Relaxed structures from a DFT study of the reaction Cl* + H* → HCl(g) (recombinative desorption) at two neighbouring rebonded atoms at a step's foot (Si-Cl and Ge-H) on otherwise clean Si(001)-2×1 with rebonded SB steps

They can include metastable forms and reference structures, such as a clean host or a free molecule. Learned potentials proposed many of the starting structures, and made any amorphous part.

A slab (ClGeH65Si203), relaxed in r2SCAN+rVV10 with the first 128 atoms held:
270
Lattice="15.3748 0 0 0 30.7495 0 0 0 22.5" pbc="T T F"
H 1.922 0.789 6
H 5.766 0.789 6
H 9.609 0.789 6
H 13.453 0.789 6
H 1.922 3.055 6
H 5.766 3.055 6
H 9.609 3.055 6
H 13.453 3.055 6
H 1.922 4.633 6
H 5.766 4.633 6
H 9.609 4.633 6
H 13.453 4.633 6
H 1.922 6.899 6
H 5.766 6.899 6
H 9.609 6.899 6
H 13.453 6.899 6
H 1.922 8.476 6
H 5.766 8.476 6
H 9.609 8.476 6
H 13.453 8.476 6
H 1.922 10.742 6
H 5.766 10.742 6
H 9.609 10.742 6
H 13.453 10.742 6
H 1.922 12.32 6
H 5.766 12.32 6
H 9.609 12.32 6
H 13.453 12.32 6
H 1.922 14.586 6
H 5.766 14.586 6
H 9.609 14.586 6
H 13.453 14.586 6
H 1.922 16.164 6
H 5.766 16.164 6
H 9.609 16.164 6
H 13.453 16.164 6
H 1.922 18.43 6
H 5.766 18.43 6
H 9.609 18.43 6
H 13.453 18.43 6
H 1.922 20.007 6
H 5.766 20.007 6
H 9.609 20.007 6
H 13.453 20.007 6
H 1.922 22.273 6
H 5.766 22.273 6
H 9.609 22.273 6
H 13.453 22.273 6
H 1.922 23.851 6
H 5.766 23.851 6
H 9.609 23.851 6
H 13.453 23.851 6
H 1.922 26.117 6
H 5.766 26.117 6
H 9.609 26.117 6
H 13.453 26.117 6
H 1.922 27.695 6
H 5.766 27.695 6
H 9.609 27.695 6
H 13.453 27.695 6
H 1.922 29.961 6
H 5.766 29.961 6
H 9.609 29.961 6
H 13.453 29.961 6
Si 1.922 1.922 6.968
Si 5.766 1.922 6.968
Si 9.609 1.922 6.968
Si 13.453 1.922 6.968
Si 1.922 5.766 6.968
Si 5.766 5.766 6.968
Si 9.609 5.766 6.968
Si 13.453 5.766 6.968
Si 1.922 9.609 6.968
Si 5.766 9.609 6.968
Si 9.609 9.609 6.968
Si 13.453 9.609 6.968
Si 1.922 13.453 6.968
Si 5.766 13.453 6.968
Si 9.609 13.453 6.968
Si 13.453 13.453 6.968
Si 1.922 17.297 6.968
Si 5.766 17.297 6.968
Si 9.609 17.297 6.968
Si 13.453 17.297 6.968
Si 1.922 21.14 6.968
Si 5.766 21.14 6.968
Si 9.609 21.14 6.968
Si 13.453 21.14 6.968
Si 1.922 24.984 6.968
Si 5.766 24.984 6.968
Si 9.609 24.984 6.968
Si 13.453 24.984 6.968
Si 1.922 28.828 6.968
Si 5.766 28.828 6.968
Si 9.609 28.828 6.968
Si 13.453 28.828 6.968
Si 0 1.922 8.327
Si 3.844 1.922 8.327
Si 7.687 1.922 8.327
Si 11.531 1.922 8.327
Si 0 5.766 8.327
Si 3.844 5.766 8.327
Si 7.687 5.766 8.327
Si 11.531 5.766 8.327
Si 0 9.609 8.327
Si 3.844 9.609 8.327
Si 7.687 9.609 8.327
Si 11.531 9.609 8.327
Si 0 13.453 8.327
Si 3.844 13.453 8.327
Si 7.687 13.453 8.327
Si 11.531 13.453 8.327
Si 0 17.297 8.327
Si 3.844 17.297 8.327
Si 7.687 17.297 8.327
Si 11.531 17.297 8.327
Si 0 21.14 8.327
Si 3.844 21.14 8.327
Si 7.687 21.14 8.327
Si 11.531 21.14 8.327
Si 0 24.984 8.327
Si 3.844 24.984 8.327
Si 7.687 24.984 8.327
Si 11.531 24.984 8.327
Si 0 28.828 8.327
Si 3.844 28.828 8.327
Si 7.687 28.828 8.327
Si 11.531 28.828 8.327
Si 3.844 3.834 9.616
Si 11.532 3.833 9.616
Si 0 3.854 9.615
Si 7.689 3.853 9.616
Si 3.842 11.529 9.626
Si 7.687 11.526 9.612
Si 11.561 11.521 9.608
Si 15.354 11.515 9.622
Si 3.829 26.908 9.618
Si 7.638 26.922 9.618
Si 11.516 26.906 9.619
Si 15.326 26.923 9.618
Si 3.87 15.377 9.671
Si 7.669 15.378 9.671
Si 11.553 15.372 9.677
Si 15.356 15.372 9.679
Si 3.877 19.217 9.713
Si 7.653 19.218 9.716
Si 11.557 19.219 9.71
Si 15.345 19.221 9.714
Si 3.881 23.062 9.671
Si 7.684 23.06 9.677
Si 11.573 23.065 9.667
Si 15.369 23.062 9.673
Si 3.837 7.704 9.796
Si 7.686 7.708 9.777
Si 11.532 7.704 9.798
Si 15.372 7.71 9.784
Si 0.003 30.736 9.793
Si 3.845 30.724 9.783
Si 7.69 30.736 9.792
Si 11.533 30.723 9.783
Si 1.922 3.843 10.938
Si 5.767 3.843 10.939
Si 9.611 3.837 10.94
Si 13.454 3.843 10.94
Si 1.909 11.496 10.92
Si 9.629 11.463 10.865
Si 5.767 11.583 10.941
Si 1.887 26.945 10.886
Si 9.572 26.935 10.887
Si 13.453 11.545 10.959
Si 9.606 15.348 10.97
Si 1.93 15.357 10.967
Si 1.926 19.22 11.011
Si 9.607 19.216 11.013
Si 1.94 23.08 10.964
Si 9.638 23.074 10.96
Si 5.726 26.866 10.97
Si 13.414 26.867 10.971
Si 5.771 15.428 11.078
Si 13.455 15.388 11.088
Si 5.785 23.025 11.08
Si 13.474 23.032 11.078
Si 1.915 7.734 11.236
Si 5.769 7.737 11.221
Si 9.593 7.718 11.226
Si 13.46 7.756 11.234
Si 5.762 19.217 11.194
Si 13.447 19.226 11.178
Si 1.932 30.702 11.227
Si 5.763 30.686 11.225
Si 9.618 30.698 11.227
Si 13.45 30.687 11.226
Si 1.909 13.4 12.23
Si 9.615 13.359 12.181
Si 1.915 25.05 12.203
Si 9.604 25.04 12.208
Si 5.791 13.463 12.338
Si 1.937 17.267 12.313
Si 9.599 17.26 12.321
Si 1.94 21.172 12.314
Si 9.628 21.167 12.312
Si 13.461 13.42 12.365
Si 5.791 24.984 12.355
Si 13.479 24.988 12.362
Si 2.029 2.01 12.456
Si 5.664 2.001 12.453
Si 9.719 2.004 12.459
Si 13.35 2.001 12.455
Si 1.81 5.674 12.46
Si 5.873 5.68 12.461
Si 9.498 5.668 12.461
Si 13.558 5.686 12.453
Si 5.781 9.824 12.51
Si 9.572 9.792 12.493
Si 13.541 9.828 12.53
Si 13.453 17.258 12.537
Si 1.843 28.645 12.537
Si 9.524 28.639 12.537
Si 1.813 9.779 12.581
Si 5.768 17.26 12.583
Si 5.755 21.182 12.562
Si 13.44 21.19 12.559
Si 5.869 28.625 12.552
Si 13.555 28.627 12.552
Si -0.001 2.901 13.192
Si 7.69 2.898 13.192
Si 3.842 4.786 13.19
Si 11.533 4.783 13.189
Si 3.848 27.733 13.347
Si 11.533 27.734 13.341
Si 3.795 10.723 13.394
Si 0.024 12.915 13.627
Si 11.493 13 13.594
Si 7.755 13.122 13.586
Si 3.815 13.167 13.577
Si 3.804 25.278 13.572
Si 11.489 25.291 13.577
Si 0.04 25.507 13.614
Si 7.724 25.483 13.616
Ge 11.527 10.475 13.739
Si 7.691 10.626 13.709
Si 0.095 17.125 13.799
Si 3.735 17.113 13.834
Si 7.798 17.123 13.847
Si 11.437 17.175 13.805
Si 0.097 21.319 13.799
Si 3.736 21.338 13.838
Si 7.793 21.259 13.791
Si 11.429 21.428 13.841
Si 3.848 2.558 13.899
Si 11.536 2.554 13.905
Si 7.685 5.124 13.913
Si 15.368 5.129 13.907
Si 15.362 10.425 13.977
Si 0.028 27.997 13.983
Si 7.715 27.983 13.986
Si 0.944 14.934 14.401
Si 10.563 15.01 14.444
Si 0.971 23.498 14.408
Si 8.632 23.464 14.418
Si 0.929 19.222 14.54
Si 10.647 19.298 14.541
Si 3.149 19.224 14.815
Si 8.426 19.214 14.845
Si 3.176 15.03 15
Si 8.344 15.033 14.97
Si 3.194 23.417 15.026
Si 10.863 23.46 15.07
H 11.493 10.003 15.2
Cl 7.704 9.897 15.657

A slab (ClGeH65Si203), relaxed in r2SCAN+rVV10 with the first 128 atoms held:
270
Lattice="15.3748 0 0 0 30.7495 0 0 0 22.5" pbc="T T F"
H 1.922 0.789 6
H 5.766 0.789 6
H 9.609 0.789 6
H 13.453 0.789 6
H 1.922 3.055 6
H 5.766 3.055 6
H 9.609 3.055 6
H 13.453 3.055 6
H 1.922 4.633 6
H 5.766 4.633 6
H 9.609 4.633 6
H 13.453 4.633 6
H 1.922 6.899 6
H 5.766 6.899 6
H 9.609 6.899 6
H 13.453 6.899 6
H 1.922 8.476 6
H 5.766 8.476 6
H 9.609 8.476 6
H 13.453 8.476 6
H 1.922 10.742 6
H 5.766 10.742 6
H 9.609 10.742 6
H 13.453 10.742 6
H 1.922 12.32 6
H 5.766 12.32 6
H 9.609 12.32 6
H 13.453 12.32 6
H 1.922 14.586 6
H 5.766 14.586 6
H 9.609 14.586 6
H 13.453 14.586 6
H 1.922 16.164 6
H 5.766 16.164 6
H 9.609 16.164 6
H 13.453 16.164 6
H 1.922 18.43 6
H 5.766 18.43 6
H 9.609 18.43 6
H 13.453 18.43 6
H 1.922 20.007 6
H 5.766 20.007 6
H 9.609 20.007 6
H 13.453 20.007 6
H 1.922 22.273 6
H 5.766 22.273 6
H 9.609 22.273 6
H 13.453 22.273 6
H 1.922 23.851 6
H 5.766 23.851 6
H 9.609 23.851 6
H 13.453 23.851 6
H 1.922 26.117 6
H 5.766 26.117 6
H 9.609 26.117 6
H 13.453 26.117 6
H 1.922 27.695 6
H 5.766 27.695 6
H 9.609 27.695 6
H 13.453 27.695 6
H 1.922 29.961 6
H 5.766 29.961 6
H 9.609 29.961 6
H 13.453 29.961 6
Si 1.922 1.922 6.968
Si 5.766 1.922 6.968
Si 9.609 1.922 6.968
Si 13.453 1.922 6.968
Si 1.922 5.766 6.968
Si 5.766 5.766 6.968
Si 9.609 5.766 6.968
Si 13.453 5.766 6.968
Si 1.922 9.609 6.968
Si 5.766 9.609 6.968
Si 9.609 9.609 6.968
Si 13.453 9.609 6.968
Si 1.922 13.453 6.968
Si 5.766 13.453 6.968
Si 9.609 13.453 6.968
Si 13.453 13.453 6.968
Si 1.922 17.297 6.968
Si 5.766 17.297 6.968
Si 9.609 17.297 6.968
Si 13.453 17.297 6.968
Si 1.922 21.14 6.968
Si 5.766 21.14 6.968
Si 9.609 21.14 6.968
Si 13.453 21.14 6.968
Si 1.922 24.984 6.968
Si 5.766 24.984 6.968
Si 9.609 24.984 6.968
Si 13.453 24.984 6.968
Si 1.922 28.828 6.968
Si 5.766 28.828 6.968
Si 9.609 28.828 6.968
Si 13.453 28.828 6.968
Si 0 1.922 8.327
Si 3.844 1.922 8.327
Si 7.687 1.922 8.327
Si 11.531 1.922 8.327
Si 0 5.766 8.327
Si 3.844 5.766 8.327
Si 7.687 5.766 8.327
Si 11.531 5.766 8.327
Si 0 9.609 8.327
Si 3.844 9.609 8.327
Si 7.687 9.609 8.327
Si 11.531 9.609 8.327
Si 0 13.453 8.327
Si 3.844 13.453 8.327
Si 7.687 13.453 8.327
Si 11.531 13.453 8.327
Si 0 17.297 8.327
Si 3.844 17.297 8.327
Si 7.687 17.297 8.327
Si 11.531 17.297 8.327
Si 0 21.14 8.327
Si 3.844 21.14 8.327
Si 7.687 21.14 8.327
Si 11.531 21.14 8.327
Si 0 24.984 8.327
Si 3.844 24.984 8.327
Si 7.687 24.984 8.327
Si 11.531 24.984 8.327
Si 0 28.828 8.327
Si 3.844 28.828 8.327
Si 7.687 28.828 8.327
Si 11.531 28.828 8.327
Si 0 3.834 9.616
Si 7.686 3.833 9.616
Si 3.844 3.854 9.615
Si 11.529 3.853 9.616
Si 0.002 11.53 9.626
Si 3.864 11.514 9.622
Si 7.656 11.524 9.605
Si 11.534 11.525 9.615
Si 0.015 26.908 9.618
Si 3.892 26.923 9.619
Si 7.703 26.907 9.619
Si 11.581 26.922 9.618
Si 3.862 15.373 9.678
Si 7.665 15.373 9.678
Si 11.55 15.378 9.672
Si 15.349 15.377 9.671
Si 3.873 19.221 9.714
Si 7.66 19.219 9.71
Si 11.565 19.218 9.717
Si 15.341 19.217 9.714
Si 3.849 23.061 9.673
Si 7.645 23.065 9.668
Si 11.535 23.06 9.676
Si 15.338 23.063 9.671
Si 0.009 7.705 9.796
Si 3.847 7.709 9.784
Si 7.685 7.703 9.795
Si 11.533 7.708 9.779
Si -0.001 30.724 9.783
Si 3.841 30.736 9.792
Si 7.686 30.724 9.783
Si 11.529 30.736 9.792
Si 1.922 3.843 10.938
Si 5.765 3.845 10.941
Si 9.607 3.838 10.94
Si 13.452 3.843 10.938
Si 1.935 11.494 10.92
Si 9.584 11.463 10.863
Si 13.455 11.577 10.944
Si 1.956 26.945 10.887
Si 9.647 26.937 10.887
Si 5.767 11.548 10.958
Si 9.612 15.35 10.97
Si 1.913 15.355 10.967
Si 1.917 19.219 11.012
Si 9.609 19.215 11.012
Si 1.904 23.081 10.964
Si 9.581 23.076 10.96
Si 5.805 26.867 10.971
Si 13.493 26.867 10.97
Si 5.763 15.39 11.088
Si 13.448 15.423 11.079
Si 5.743 23.032 11.078
Si 13.434 23.025 11.08
Si 1.933 7.735 11.237
Si 9.62 7.716 11.223
Si 13.453 7.738 11.221
Si 5.761 7.757 11.234
Si 5.771 19.227 11.178
Si 13.456 19.214 11.195
Si 1.912 30.702 11.227
Si 5.769 30.688 11.226
Si 9.6 30.7 11.227
Si 13.456 30.687 11.225
Si 1.937 13.398 12.23
Si 9.604 13.36 12.178
Si 1.927 25.05 12.205
Si 9.614 25.041 12.207
Si 13.428 13.458 12.341
Si 1.907 17.266 12.313
Si 9.617 17.263 12.323
Si 1.903 21.172 12.314
Si 9.588 21.167 12.31
Si 5.755 13.422 12.363
Si 5.738 24.988 12.362
Si 13.425 24.984 12.355
Si 1.816 2.009 12.456
Si 5.869 2.002 12.455
Si 9.499 2.005 12.459
Si 13.555 2.001 12.453
Si 2.035 5.674 12.46
Si 5.662 5.687 12.455
Si 9.718 5.668 12.46
Si 13.348 5.68 12.458
Si 5.693 9.83 12.533
Si 9.619 9.788 12.487
Si 13.452 9.821 12.511
Si 5.763 17.259 12.537
Si 2.001 28.645 12.538
Si 9.693 28.641 12.535
Si 2.05 9.779 12.582
Si 13.451 17.255 12.584
Si 5.777 21.19 12.56
Si 13.463 21.182 12.561
Si 5.661 28.628 12.552
Si 13.35 28.626 12.552
Si 3.845 2.901 13.193
Si 11.53 2.897 13.19
Si 0.003 4.786 13.19
Si 7.685 4.785 13.195
Si 7.684 27.732 13.335
Si 15.37 27.736 13.349
Si 0.064 10.714 13.393
Si 3.82 12.916 13.627
Si 7.723 12.983 13.586
Si 11.46 13.137 13.59
Si 0.032 13.16 13.576
Si 0.037 25.282 13.572
Si 7.729 25.287 13.576
Si 3.803 25.507 13.614
Si 11.493 25.488 13.616
Si 7.689 10.488 13.671
Ge 11.518 10.611 13.772
Si 0.109 17.108 13.835
Si 3.748 17.127 13.8
Si 11.419 17.117 13.849
Si 7.777 17.169 13.805
Si 0.107 21.336 13.838
Si 3.745 21.317 13.799
Si 11.423 21.269 13.787
Si 7.79 21.422 13.839
Si 7.683 2.553 13.907
Si 15.372 2.558 13.9
Si 3.851 5.13 13.909
Si 11.534 5.123 13.907
Si 3.869 10.426 13.988
Si 3.815 27.997 13.987
Si 11.502 27.986 13.984
Si 2.904 14.936 14.404
Si 8.651 14.997 14.441
Si 2.875 23.496 14.408
Si 10.58 23.472 14.416
Si 2.918 19.222 14.548
Si 8.548 19.289 14.561
Si 0.697 19.221 14.809
Si 10.771 19.215 14.802
Si 0.673 15.026 14.995
Si 10.87 15.035 14.979
Si 0.653 23.417 15.017
Si 8.35 23.457 15.071
H 11.522 10.055 15.203
Cl 7.739 9.79 15.629
